Relaxed structures from a DFT study of interstitial H near the interface of SiO2 on the polar faces of GaN

They can include metastable forms and reference structures, such as a clean host or a free molecule. Learned potentials proposed many of the starting structures, and made any amorphous part.

A periodic cell (Ga158H13N150O146Si66, charge +1), relaxed in HSE06:
533
Lattice="11.0371 11.4701 0 -11.9201 11.4701 0 0.483 -0.349 25.1699" pbc="T T T"
N -9.181 8.855 0.44
N 2.304 8.86 0.439
N -3.021 7.209 0.506
N -3.464 18.688 0.509
N -6.891 11.11 0.595
N 4.591 11.125 0.61
N -2.103 4.192 0.701
N 3.217 5.748 0.706
N 0.117 6.489 0.716
N -6.069 8.017 0.685
N 5.409 8.025 0.687
N -2.536 15.664 0.699
N 5.803 16.359 0.745
N 2.777 17.212 0.718
N -0.328 17.959 0.718
N 0.996 3.474 0.837
N -0.768 9.571 0.826
N -3.753 10.35 0.849
N -10.047 11.933 0.847
N 1.449 11.94 0.847
N -5.677 16.35 0.783
N -1.219 21.041 0.828
N -1.175 1.198 0.907
N 7.714 10.361 0.854
N -1.604 12.66 0.899
N -4.735 13.407 0.941
N 6.749 13.405 0.903
N 0.566 14.947 0.852
N -7.807 14.197 1.002
N 3.665 14.201 0.967
Ga -1.228 7.743 1.25
Ga -7.412 9.345 1.213
Ga 4.069 9.362 1.216
Ga -3.898 16.918 1.245
Ga -3.471 5.44 1.261
Ga 1.873 7.078 1.258
Ga -4.281 8.544 1.319
Ga 7.194 8.558 1.326
Ga -10.459 10.091 1.313
Ga 1.028 10.1 1.313
Ga -8.214 12.341 1.319
Ga 1.434 18.538 1.262
Ga -1.668 19.215 1.253
Ga -2.509 2.442 1.436
Ga 2.743 4.013 1.402
Ga -0.365 4.75 1.355
Ga 4.985 6.225 1.354
Ga -5.167 11.569 1.357
Ga 6.311 11.594 1.388
Ga 3.276 12.364 1.353
Ga -2.929 13.91 1.412
Ga 2.32 15.474 1.436
Ga -0.794 16.219 1.363
Ga 4.552 17.678 1.368
Ga 0.552 1.711 1.494
Ga -2.022 10.894 1.49
Ga 9.449 10.899 1.493
Ga 0.124 13.181 1.493
Ga 5.432 14.666 1.524
Ga -6.045 14.667 1.575
N 1.891 7.057 3.245
N -1.234 7.783 3.24
N -7.395 9.316 3.216
N 4.084 9.33 3.22
N -3.846 16.983 3.239
N 1.45 18.52 3.247
N -1.673 19.252 3.244
N 2.73 4.002 3.338
N -0.347 4.735 3.313
N -3.428 5.501 3.252
N 4.965 6.283 3.296
N -4.294 8.531 3.273
N 7.183 8.541 3.281
N 1.017 10.078 3.277
N -5.176 11.561 3.319
N 6.305 11.598 3.348
N -8.264 12.333 3.303
N 3.233 12.369 3.332
N -0.778 16.201 3.321
N 4.537 17.731 3.309
N 0.569 21.536 3.277
N 0.575 1.684 3.416
N -2.066 10.851 3.415
N 9.411 10.851 3.417
N 0.144 13.155 3.415
N -2.945 13.917 3.367
N 8.503 13.915 3.388
N 5.42 14.669 3.437
N 2.319 15.455 3.369
N -6.064 14.662 3.549
Ga 3.201 5.785 3.939
Ga 0.111 6.532 3.898
Ga -2.976 7.26 3.932
Ga -6.071 8.049 3.918
Ga 5.403 8.074 3.924
Ga -9.138 8.816 3.926
Ga 2.341 8.826 3.927
Ga -0.739 9.545 3.942
Ga -6.945 11.07 3.947
Ga -4.659 13.297 3.928
Ga -7.955 14.122 3.908
Ga -5.589 16.562 3.913
Ga 2.769 17.246 3.945
Ga -0.325 17.999 3.903
Ga -3.41 18.75 3.939
Ga -1.187 21.015 3.945
Ga -1.202 1.176 4.02
Ga 0.969 3.485 3.989
Ga -2.117 4.248 3.959
Ga -5.17 5.003 3.976
Ga -3.841 10.297 3.964
Ga 7.629 10.324 3.97
Ga 4.538 11.091 3.959
Ga -10.034 11.835 3.957
Ga 1.47 11.853 3.962
Ga -1.617 12.639 4.02
Ga 6.742 13.378 4.007
Ga 3.637 14.158 4
Ga 0.557 14.951 3.995
Ga -2.542 15.72 3.959
Ga -6.091 14.643 5.836
N 0.989 3.467 5.92
N -2.114 4.249 5.909
N 3.228 5.763 5.887
N 0.124 6.525 5.871
N -2.976 7.279 5.896
N 5.42 8.043 5.899
N -6.058 8.053 5.891
N -9.134 8.83 5.889
N 2.347 8.83 5.889
N -0.735 9.56 5.895
N -3.848 10.322 5.92
N 7.63 10.322 5.925
N -6.938 11.093 5.912
N 4.541 11.091 5.923
N -10.035 11.849 5.911
N 1.449 11.854 5.915
N -4.72 13.351 5.887
N 6.727 13.389 5.942
N -7.905 14.145 5.886
N 3.63 14.167 5.95
N 0.548 14.936 5.926
N -2.562 15.717 5.911
N -5.62 16.484 5.893
N 5.857 16.477 5.923
N 2.781 17.237 5.891
N -0.323 17.994 5.876
N -3.426 18.74 5.904
N -1.181 21.026 5.897
N -1.64 12.637 5.966
N 9.839 12.635 5.966
Ga 2.733 4.007 6.548
Ga -0.341 4.737 6.526
Ga 1.899 7.043 6.5
Ga -1.213 7.793 6.532
Ga -2.067 10.819 6.541
Ga 9.409 10.821 6.542
Ga -8.281 12.347 6.547
Ga -2.977 13.927 6.535
Ga 8.491 13.926 6.532
Ga -0.776 16.205 6.53
Ga 1.459 18.509 6.502
Ga -1.656 19.261 6.537
Ga 0.587 1.674 6.559
Ga -3.432 5.511 6.588
Ga 4.972 6.272 6.582
Ga -4.295 8.544 6.565
Ga 7.182 8.55 6.572
Ga -7.372 9.308 6.567
Ga 4.106 9.315 6.571
Ga 1.011 10.084 6.57
Ga -5.173 11.585 6.565
Ga 6.309 11.602 6.564
Ga 3.206 12.366 6.552
Ga 0.152 13.145 6.563
Ga 5.411 14.691 6.551
Ga 2.304 15.468 6.553
Ga -3.87 16.977 6.603
Ga 4.537 17.743 6.568
Ga 0.565 21.548 6.57
H -5.882 15.026 7.758
N 1.929 7.045 8.428
N 1.482 18.518 8.429
N 0.608 1.671 8.514
N 2.719 4.016 8.485
N -0.34 4.718 8.468
N -3.45 5.511 8.55
N 4.993 6.273 8.546
N -1.219 7.8 8.486
N -4.285 8.558 8.529
N 7.195 8.558 8.536
N -7.353 9.322 8.541
N 4.122 9.319 8.544
N 1.012 10.093 8.545
N -2.049 10.812 8.49
N 9.433 10.811 8.49
N -5.158 11.619 8.518
N 6.32 11.61 8.519
N -8.273 12.383 8.495
N 3.197 12.373 8.502
N 0.162 13.14 8.518
N -3.004 13.928 8.459
N 8.478 13.926 8.458
N 5.399 14.701 8.497
N 2.27 15.483 8.492
N -0.79 16.186 8.472
N 4.543 17.745 8.53
N -1.66 19.271 8.49
N 0.574 21.566 8.545
N -3.903 16.982 8.568
N -6.056 14.741 8.71
Ga 0.155 6.523 8.996
Ga -1.649 12.642 9.012
Ga 9.824 12.645 9.006
Ga -0.286 17.991 9
Ga -2.111 4.223 9.123
Ga 2.329 8.799 9.138
Ga -6.935 11.135 9.124
Ga 4.543 11.138 9.12
Ga 6.719 13.421 9.124
Ga -7.905 14.2 9.075
Ga 3.604 14.201 9.057
Ga -2.552 15.696 9.139
Ga 1.89 20.267 9.136
Ga 0.967 3.462 9.182
Ga 3.211 5.779 9.183
Ga -2.97 7.283 9.195
Ga -6.021 8.026 9.202
Ga 5.455 8.043 9.208
Ga -0.733 9.543 9.204
Ga -3.805 10.336 9.165
Ga 7.672 10.346 9.163
Ga -10.017 11.867 9.223
Ga 1.464 11.866 9.225
Ga -4.718 13.392 9.172
Ga 0.53 14.932 9.184
Ga 5.819 16.456 9.236
Ga 2.769 17.244 9.173
Ga -3.405 18.764 9.204
Ga -1.173 21.017 9.205
Ga -5.643 16.546 9.37
N 0.221 6.523 10.861
N -1.692 12.658 10.887
N 9.793 12.657 10.88
N 3.543 14.233 10.94
N -0.224 17.993 10.864
N -7.93 14.233 10.953
N -2.123 4.209 11.058
N 3.23 5.769 11.105
N 2.371 8.804 11.084
N -3.74 10.371 11.11
N 7.742 10.373 11.108
N -6.945 11.155 11.102
N 4.532 11.156 11.101
N -4.793 13.426 11.102
N 6.682 13.43 11.07
N -2.571 15.681 11.075
N 2.782 17.238 11.096
N 1.931 20.275 11.082
N 0.897 3.433 11.201
N -2.972 7.273 11.17
N -5.997 8.055 11.219
N 5.479 8.059 11.228
N -0.69 9.488 11.243
N 0.45 14.901 11.202
N 5.773 16.428 11.247
N -3.411 18.744 11.181
N -1.128 20.961 11.244
N -9.989 11.881 11.275
N 1.486 11.879 11.278
N -5.702 16.448 11.33
Ga -7.353 9.342 11.467
Ga 4.123 9.351 11.47
Ga -0.379 4.847 11.599
Ga -0.817 16.317 11.606
Ga 0.431 1.574 11.698
Ga -1.133 7.596 11.665
Ga -1.941 10.91 11.673
Ga 9.539 10.914 11.669
Ga -5.122 11.626 11.707
Ga 6.357 11.635 11.692
Ga -8.174 12.52 11.736
Ga 3.305 12.524 11.73
Ga -0.009 13.045 11.696
Ga -2.992 13.889 11.678
Ga 8.479 13.889 11.651
Ga 5.276 14.592 11.717
Ga -1.569 19.072 11.67
Ga 2.711 4.003 11.792
Ga -3.461 5.451 11.766
Ga 1.889 7.006 11.777
Ga -6.202 14.592 11.753
Ga 2.272 15.47 11.782
Ga -3.885 16.933 11.812
Ga 1.452 18.474 11.776
Ga -4.211 8.621 11.882
Ga 7.269 8.63 11.883
Ga 1.094 10.037 11.919
Ga 0.656 21.507 11.918
Ga 4.899 6.29 11.997
Ga 4.469 17.738 11.956
O -0.854 6.047 13.049
O -1.291 17.518 13.057
O -0.961 11.805 13.171
O 10.529 11.818 13.166
O -7.043 13.53 13.212
O 4.44 13.528 13.197
H 2.724 3.934 13.321
H 1.675 6.943 13.291
H 2.274 15.398 13.311
H 1.226 18.419 13.288
O -5.281 11.31 13.443
O 6.207 11.311 13.429
O -2.966 13.469 13.435
O 8.511 13.47 13.412
O -3.288 5.305 13.553
O -3.714 16.767 13.591
O -4.081 8.952 13.671
O 7.408 8.952 13.671
O -9.984 9.778 13.658
O 1.492 9.772 13.658
O 4.778 6.405 13.812
O 4.344 17.853 13.778
Si -1.873 5.58 14.243
Si 9.392 12.411 14.237
Si -2.088 12.399 14.251
Si -2.291 17.046 14.264
Si -4.405 10.365 14.4
Si 7.081 10.37 14.39
O -2.977 11.124 14.729
O 8.51 11.13 14.716
Si -6.966 13.896 14.822
Si 4.52 13.892 14.805
O -5.864 15.103 14.891
O 5.622 15.098 14.882
O 2.708 19.534 14.919
O -1.328 4.256 14.964
O 3.124 8.063 14.956
Si -9.092 9.487 14.954
Si 2.381 9.496 14.958
O -7.924 10.623 14.983
O 3.563 10.617 14.969
O -1.743 15.717 14.968
Si 3.483 18.131 15.117
Si 3.914 6.671 15.15
O 2.814 5.473 15.332
O -1.861 6.825 15.276
O -8.417 14.379 15.336
O 3.072 14.38 15.326
O 2.373 16.943 15.307
O -2.284 18.286 15.301
O -0.893 1.686 15.453
O -1.327 13.142 15.464
O 0.98 3.497 15.698
O -5.365 10.249 15.712
O 6.122 10.252 15.702
O -6.499 12.664 15.74
O 4.983 12.661 15.727
O 0.552 14.947 15.7
Si -0.588 3.206 15.938
Si 2.489 4.014 15.945
Si -1.014 14.661 15.945
Si 2.057 15.485 15.931
O -4.102 5.823 16.035
Si -6.734 11.076 15.989
Si 4.75 11.074 15.977
O -4.55 17.307 16.045
Si -5.141 15.781 16.178
Si 6.338 15.77 16.174
O 1.517 9.601 16.303
O 1.08 21.031 16.301
Si -2.958 6.929 16.445
O -6.695 6.762 16.529
Si -3.397 18.402 16.455
O 4.778 6.772 16.557
O -3.293 8.502 16.677
O 8.193 8.507 16.672
O -4.011 14.766 16.712
O 7.461 14.751 16.715
O -0.989 9.855 16.858
O -1.423 21.328 16.865
O -6.293 15.905 17.313
O 5.186 15.902 17.307
O -1.133 3.339 17.472
O 2.629 4.101 17.528
Si -2.461 9.634 17.501
Si 0.483 9.59 17.512
Si 9.022 9.637 17.502
O -7.226 10.807 17.503
O 4.259 10.801 17.491
O -1.568 14.803 17.476
O 2.197 15.59 17.512
Si 0.049 21.052 17.514
O -3.373 10.955 17.694
O 8.113 10.959 17.693
Si 5.271 5.922 17.87
O -2.359 6.447 17.867
Si 4.832 17.394 17.852
O -2.806 17.923 17.879
Si -2.659 3.19 18.055
Si -3.096 14.662 18.054
O 0.537 8.16 18.295
O 0.09 19.629 18.309
O -10.573 10.786 18.533
O 0.885 10.79 18.538
O -4.872 6.418 18.681
O 6.603 6.412 18.702
O -3.347 13.277 18.824
O 8.136 13.277 18.832
Si 2.749 4.854 18.931
O 4.067 5.802 18.933
Si 2.315 16.331 18.92
O 3.629 17.285 18.918
O -2.089 9.195 19.021
O 9.381 9.188 19.02
Si -7.032 11.282 19.037
Si 4.448 11.28 19.024
Si -3.905 11.775 19.001
Si 7.575 11.776 19.002
O -3.121 4.348 19.098
Si -3.342 5.955 19.06
O -3.556 15.817 19.103
Si -3.784 17.423 19.072
O 1.462 5.792 19.209
O -5.491 11.729 19.171
O 5.988 11.731 19.164
O 1.024 17.261 19.209
O -7.914 12.617 19.306
O 3.557 12.611 19.283
Si 0.993 7.292 19.588
Si 0.553 18.758 19.597
O 2.472 15.114 19.949
O 2.907 3.644 19.969
O -7.445 10.032 20.012
O 4.034 10.032 20.001
Si -10.721 11.32 20.06
Si 0.755 11.326 20.066
O 2.268 8.037 20.241
O 1.828 19.502 20.249
O 1.652 1.387 20.287
O -3.315 11.079 20.346
O 8.161 11.074 20.346
O 1.212 12.863 20.284
Si -8.791 13.558 20.299
Si 2.692 13.558 20.282
Si -2.037 10.101 20.369
Si 9.439 10.096 20.365
O -2.877 6.614 20.45
O -0.774 11.094 20.511
O 10.704 11.089 20.491
O -3.317 18.079 20.463
O -0.247 7.134 20.641
O -0.686 18.593 20.651
Si -8.605 9.362 20.938
Si 2.875 9.365 20.932
O -9.791 10.452 21.048
O 1.693 10.458 21.046
Si -1.709 7.359 21.287
Si -2.147 18.827 21.294
O -2.001 8.942 21.478
O -2.435 20.411 21.479
O -7.971 13.66 21.689
O 3.523 13.659 21.662
O -6.566 11.524 22.345
O 4.915 11.517 22.342
O -8.234 8.928 22.468
O 3.246 8.926 22.46
O -1.822 6.753 22.813
Si -7.099 12.949 22.824
Si 4.393 12.954 22.802
O -2.265 18.226 22.823
O -5.744 8.951 23.399
O 5.733 8.967 23.413
O 4.936 4.492 23.512
O 1.134 7.649 23.52
O 4.486 15.959 23.505
O -0.865 16.068 23.538
O 0.688 19.113 23.518
O -1.696 2.239 23.618
O -3.111 4.425 23.642
O -0.414 4.597 23.55
O 2.337 5.048 23.555
O -5.899 13.71 23.616
O -2.136 13.7 23.63
O 5.599 13.721 23.572
O 1.89 16.509 23.569
O 1.116 1.182 23.737
O -4.505 6.56 23.654
O 6.977 6.567 23.665
O 0.684 12.654 23.739
O -3.562 15.878 23.66
O 4.28 6.923 23.802
O -3.165 8.63 23.833
O 8.312 8.643 23.836
Si 2.3 8.703 23.775
O -1.571 10.647 23.831
Ga -5.875 10.687 23.767
Ga 5.604 10.706 23.781
O 9.907 10.653 23.844
O -4.135 11.221 23.843
O 7.347 11.23 23.826
O 3.83 18.387 23.81
Si 1.853 20.166 23.779
Ga 0.771 5.9 23.92
Si -2.951 7.044 23.932
O -9.832 10.194 23.876
O 1.66 10.202 23.876
O 3.261 12.512 23.949
Ga 0.326 17.365 23.923
Si -3.392 18.532 23.938
Si -1.685 3.775 24.047
O -8.225 12.498 23.973
Si -2.125 15.239 24.046
Ga -5.317 15.469 23.979
Ga 6.165 15.481 23.96
Ga -0.631 0.896 24.098
Si 3.782 5.396 24.079
Si -5.741 7.555 24.084
Si 5.741 7.567 24.085
Ga -1.059 12.355 24.09
Si 3.337 16.857 24.091
Si -3.032 10.159 24.25
Si 8.442 10.173 24.256
Si -9.617 11.741 24.259
Si 1.88 11.751 24.258
H 1.475 3.063 24.985
H -0.34 9.343 24.981
H 7.202 13.021 25.049
H 1.061 14.545 25
H -0.794 20.815 24.983
H -4.312 13.048 25.086
H 4.227 13.868 25.123
H -7.195 13.872 25.16
